Relaxed surfaces of GeGa3Co4 (Im-3m)

Miller indices refer to the conventional cell with roughly a = 5.7 Å. A slab's termination, or an adsorbate's site, needn't be the most stable one. Unless it was free, the lattice is the bulk crystal's, which may come from another functional.

A (110) slab (24 Co, 18 Ga and 6 Ge atoms), relaxed in r2SCAN with the first 16 atoms held:
48
Lattice="5.786 0 0 0 8.0476 0 0 0 24.0738" pbc="T T F"
Ga 0 1.808 11.032
Ga 2.893 1.808 11.032
Co 1.446 3.82 11.032
Co 4.339 3.82 11.032
Ga 0 5.832 11.032
Ga 2.893 5.832 11.032
Co 1.446 7.843 11.032
Co 4.339 7.843 11.032
Co 1.446 1.74 13.042
Co 4.339 1.74 13.042
Ga 0 3.752 13.042
Ge 2.893 3.752 13.042
Co 1.446 5.763 13.042
Co 4.339 5.763 13.042
Ge 0 7.775 13.042
Ga 2.893 7.775 13.042
Ga 0 1.844 6.851
Ga 2.893 1.912 6.852
Ga 0 5.935 6.852
Ga 2.893 5.868 6.851
Co 1.411 3.89 7.087
Co 4.375 3.89 7.087
Co 1.482 7.913 7.087
Co 4.304 7.913 7.087
Ge 0 3.868 9.009
Ga 2.893 3.873 9
Ga 0 7.897 9
Ge 2.893 7.892 9.009
Co 1.448 1.865 9.06
Co 4.338 1.865 9.06
Co 1.445 5.889 9.06
Co 4.341 5.889 9.06
Co 1.46 3.697 15.01
Co 4.326 3.697 15.01
Co 1.433 7.721 15.01
Co 4.353 7.721 15.01
Ga 0 1.704 15.075
Ga 2.893 1.673 15.074
Ga 0 5.697 15.074
Ga 2.893 5.728 15.075
Co 1.447 1.668 17.04
Co 4.339 1.668 17.04
Co 1.446 5.692 17.04
Co 4.34 5.692 17.04
Ge 0 3.685 17.165
Ga 2.893 3.685 17.167
Ga 0 7.709 17.167
Ge 2.893 7.709 17.165

A (210) slab (40 Co, 30 Ga and 10 Ge atoms, net moment 1.6 μB), relaxed in r2SCAN with the first 28 atoms held:
80
Lattice="5.786 0 0 0 12.8529 0 0 0 26.61" pbc="T T F"
Ga 0 5.039 11.416
Ga 2.893 5.039 11.416
Ga 0 11.465 11.416
Ge 2.893 11.465 11.416
Co 1.446 0.523 12.046
Co 4.339 0.523 12.046
Co 1.446 6.95 12.046
Co 4.339 6.95 12.046
Ge 0 2.434 12.675
Ga 2.893 2.434 12.675
Ga 0 8.861 12.675
Ga 2.893 8.861 12.675
Co 1.446 4.345 13.305
Co 4.339 4.345 13.305
Co 1.446 10.772 13.305
Co 4.339 10.772 13.305
Ga 0 6.256 13.934
Ge 2.893 6.256 13.934
Ga 0 12.682 13.934
Ga 2.893 12.682 13.934
Co 1.446 1.74 14.564
Co 4.339 1.74 14.564
Co 1.446 8.167 14.564
Co 4.339 8.167 14.564
Ga 0 3.651 15.193
Ga 2.893 3.651 15.193
Ge 0 10.078 15.193
Ga 2.893 10.078 15.193
Co 1.433 11.086 7.07
Co 4.353 11.086 7.07
Ge 0 0.091 7.565
Ga 2.893 0.085 7.57
Ga 0 6.528 7.679
Ga 2.893 6.621 7.694
Co 1.446 1.884 8.331
Co 4.34 1.884 8.331
Co 1.402 8.323 8.403
Co 4.384 8.323 8.403
Ga 0 3.799 8.757
Ge 2.893 3.759 8.81
Ga 2.893 10.208 8.771
Ga 0 10.258 8.838
Co 1.463 5.652 9.476
Co 4.323 5.652 9.476
Co 1.464 12.159 9.598
Co 4.322 12.159 9.598
Ga 0 1.202 10.159
Ga 2.893 1.227 10.173
Ge 0 7.615 10.189
Ga 2.893 7.63 10.182
Co 1.433 3.13 10.815
Co 4.353 3.13 10.815
Co 1.455 9.575 10.795
Co 4.331 9.575 10.795
Co 1.454 5.565 15.805
Co 4.332 5.565 15.805
Co 1.446 11.981 15.804
Co 4.34 11.981 15.804
Ga 0 1.039 16.446
Ge 2.893 1.051 16.442
Ga 0 7.47 16.435
Ga 2.893 7.526 16.494
Co 1.44 2.951 17.01
Co 4.346 2.951 17.01
Co 1.433 9.459 17.1
Co 4.353 9.459 17.1
Ga 2.893 4.84 17.75
Ge 0 4.898 17.749
Ga 2.893 11.295 17.912
Ga 0 11.354 17.901
Co 1.483 0.41 18.251
Co 4.303 0.41 18.251
Co 1.493 6.737 18.324
Co 4.293 6.737 18.324
Ga 0 8.563 18.862
Ge 2.893 8.64 19.047
Ga 0 2.167 19.068
Ga 2.893 2.233 19.099
Co 1.395 4.124 19.501
Co 4.391 4.124 19.501

A (210) slab (40 Co, 30 Ga and 10 Ge atoms, net moment 1.6 μB), relaxed in r2SCAN with the first 32 atoms held:
80
Lattice="5.786 0 0 0 12.8529 0 0 0 25.9805" pbc="T T F"
Co 1.446 3.128 10.787
Co 4.339 3.128 10.787
Co 1.446 9.554 10.787
Co 4.339 9.554 10.787
Ga 0 5.039 11.416
Ga 2.893 5.039 11.416
Ga 0 11.465 11.416
Ge 2.893 11.465 11.416
Co 1.446 0.523 12.046
Co 4.339 0.523 12.046
Co 1.446 6.95 12.046
Co 4.339 6.95 12.046
Ge 0 2.434 12.675
Ga 2.893 2.434 12.675
Ga 0 8.861 12.675
Ga 2.893 8.861 12.675
Co 1.446 4.345 13.305
Co 4.339 4.345 13.305
Co 1.446 10.772 13.305
Co 4.339 10.772 13.305
Ga 0 6.256 13.934
Ge 2.893 6.256 13.934
Ga 0 12.682 13.934
Ga 2.893 12.682 13.934
Co 1.446 1.74 14.564
Co 4.339 1.74 14.564
Co 1.446 8.167 14.564
Co 4.339 8.167 14.564
Ga 0 3.651 15.193
Ga 2.893 3.651 15.193
Ge 0 10.078 15.193
Ga 2.893 10.078 15.193
Co 1.489 4.575 7.127
Co 4.297 4.575 7.127
Co 1.433 11.049 7.093
Co 4.353 11.049 7.093
Ga 0 6.454 7.478
Ga 2.893 6.523 7.536
Ga 2.893 0.046 7.582
Ge 0 0.055 7.563
Co 1.444 1.898 8.258
Co 4.342 1.898 8.258
Co 1.395 8.279 8.334
Co 4.391 8.279 8.334
Ga 0 3.797 8.84
Ge 2.893 3.766 8.835
Ga 0 10.213 8.837
Ga 2.893 10.155 8.776
Co 1.45 5.717 9.586
Co 4.336 5.717 9.586
Co 1.459 12.141 9.592
Co 4.327 12.141 9.592
Ga 0 1.201 10.13
Ga 2.893 1.215 10.138
Ge 0 7.607 10.147
Ga 2.893 7.631 10.139
Co 1.464 5.55 15.783
Co 4.322 5.55 15.783
Co 1.443 11.96 15.801
Co 4.343 11.96 15.801
Ga 0 1.044 16.408
Ge 2.893 1.054 16.401
Ga 0 7.45 16.405
Ga 2.893 7.513 16.464
Co 1.423 3.028 17.12
Co 4.363 3.028 17.12
Co 1.431 9.444 17.078
Co 4.355 9.444 17.078
Ge 0 4.919 17.805
Ga 2.893 4.862 17.855
Ga 2.893 11.242 17.942
Ga 0 11.321 17.903
Co 1.497 0.358 18.174
Co 4.289 0.358 18.174
Co 1.468 6.775 18.25
Co 4.318 6.775 18.25
Ga 0 8.566 18.834
Ga 0 2.039 18.896
Ga 2.893 2.143 18.912
Ge 2.893 8.584 19.024
